Relaxed crystal structures

Ca3As2 (R-3c), relaxed in r2SCAN+rVV10:
{"group": "R-3c", "cell": {"a": 7.452, "c": 19.17}, "sites": [["Ca", "18e", 0.2905, 0, 0.25], ["As", "12c", 0, 0, 0.1427]]}

NaBa2AsTe (P4/nmm), relaxed in r2SCAN+rVV10:
{"group": "P4/nmm", "origin": 2, "cell": {"a": 4.798, "c": 16.145}, "sites": [["Na", "2a", 0.75, 0.25, 0], ["Te", "2c", 0.25, 0.25, 0.1227], ["Ba", "2c", 0.25, 0.25, 0.4094], ["As", "2c", 0.25, 0.25, 0.615], ["Ba", "2c", 0.25, 0.25, 0.7965]]}

NaBa2AsTe (P4/nmm), relaxed in r2SCAN+rVV10:
{"group": "P4/nmm", "origin": 2, "cell": {"a": 4.874, "c": 14.813}, "sites": [["Na", "2a", 0.75, 0.25, 0], ["As", "2c", 0.25, 0.25, 0.1263], ["Ba", "2c", 0.25, 0.25, 0.3697], ["Te", "2c", 0.25, 0.25, 0.607], ["Ba", "2c", 0.25, 0.25, 0.8338]]}

Ba2HgAs2 (I4/mmm), relaxed in r2SCAN+rVV10:
{"group": "I4/mmm", "cell": {"a": 4.761, "c": 16.38}, "sites": [["Hg", "2a", 0, 0, 0], ["As", "4e", 0, 0, 0.1507], ["Ba", "4e", 0, 0, 0.3456]]}

Ba2HgAs2 (Cmce), relaxed in r2SCAN+rVV10:
{"group": "Cmce", "cell": {"a": 6.727, "b": 6.8, "c": 16.028}, "sites": [["Ba", "8f", 0, 0.0978, 0.3475], ["Hg", "4a", 0, 0, 0], ["As", "8f", 0, 0.1065, 0.1473]]}

Ca2HgAs2 (I4/mmm), relaxed in r2SCAN:
{"group": "I4/mmm", "cell": {"a": 4.264, "c": 16.239}, "sites": [["Hg", "2a", 0, 0, 0], ["As", "4e", 0, 0, 0.1524], ["Ca", "4e", 0, 0, 0.3333]]}

Ba2HgAs2 (Pnnm), relaxed in r2SCAN+rVV10:
{"group": "Pnnm", "cell": {"a": 4.769, "b": 16.056, "c": 4.787}, "sites": [["Hg", "2a", 0, 0, 0], ["As", "4g", 0.1471, 0.1475, 0], ["Ba", "4g", 0.1396, 0.3473, 0]]}

Ba2BeAs2 (Cmce), relaxed in r2SCAN:
{"group": "Cmce", "cell": {"a": 6.747, "b": 7.017, "c": 13.842}, "sites": [["Ba", "8f", 0, 0.134, 0.3628], ["Be", "4a", 0, 0, 0], ["As", "8f", 0, 0.157, 0.1245]]}

Ca2BeAs2 (Cmce), relaxed in r2SCAN:
{"group": "Cmce", "cell": {"a": 6.004, "b": 6.099, "c": 13.856}, "sites": [["Ca", "8f", 0, 0.1208, 0.3495], ["Be", "4a", 0, 0, 0], ["As", "8f", 0, 0.1302, 0.1358]]}

Ba4BeHgAs4 (C2/m), relaxed in r2SCAN+rVV10:
{"group": "C2/m", "cell": {"a": 6.87, "b": 6.717, "c": 14.95, "beta": 92.23}, "sites": [["Be", "2a", 0, 0, 0], ["Hg", "2d", 0, 0.5, 0.5], ["As", "4i", 0.8597, 0, 0.118], ["As", "4i", 0.3749, 0, 0.343], ["Ba", "4i", 0.8852, 0, 0.3369], ["Ba", "4i", 0.3782, 0, 0.128]]}

Ba2BeAs2 (Pnnm), relaxed in r2SCAN:
{"group": "Pnnm", "cell": {"a": 4.854, "b": 14.336, "c": 4.76}, "sites": [["Be", "2a", 0, 0, 0], ["As", "4g", 0.1657, 0.1315, 0], ["Ba", "4g", 0.163, 0.3595, 0]]}

Ba2BeAs2 (Pnnm), relaxed in r2SCAN+rVV10:
{"group": "Pnnm", "cell": {"a": 4.837, "b": 14.189, "c": 4.733}, "sites": [["Be", "2a", 0, 0, 0], ["As", "4g", 0.1715, 0.1317, 0], ["Ba", "4g", 0.1673, 0.3609, 0]]}

BaCaHgAs2 (C2/m), relaxed in r2SCAN+rVV10:
{"group": "C2/m", "cell": {"a": 17.139, "b": 4.516, "c": 9.031, "beta": 111.73}, "sites": [["Hg", "2a", 0, 0, 0], ["Hg", "2c", 0, 0, 0.5], ["As", "4i", 0.1537, 0, 0.068], ["As", "4i", 0.147, 0, 0.5155], ["Ca", "4i", 0.6673, 0, 0.3071], ["Ba", "4i", 0.6482, 0, 0.7968]]}

Ba2CdAs2 (I4/mmm), relaxed in r2SCAN:
{"group": "I4/mmm", "cell": {"a": 4.794, "c": 16.686}, "sites": [["Ba", "4e", 0, 0, 0.3422], ["Cd", "2a", 0, 0, 0], ["As", "4e", 0, 0, 0.1483]]}

Ba4BeHgAs4 (C2/m), relaxed in r2SCAN+rVV10:
{"group": "C2/m", "cell": {"a": 15.341, "b": 6.674, "c": 6.846, "beta": 102.01}, "sites": [["Be", "2a", 0, 0, 0], ["Hg", "2d", 0, 0.5, 0.5], ["As", "4i", 0.1215, 0, 0.9185], ["As", "4i", 0.6532, 0, 0.4427], ["Ba", "4i", 0.1365, 0, 0.4391], ["Ba", "4i", 0.6544, 0, 0.9562]]}
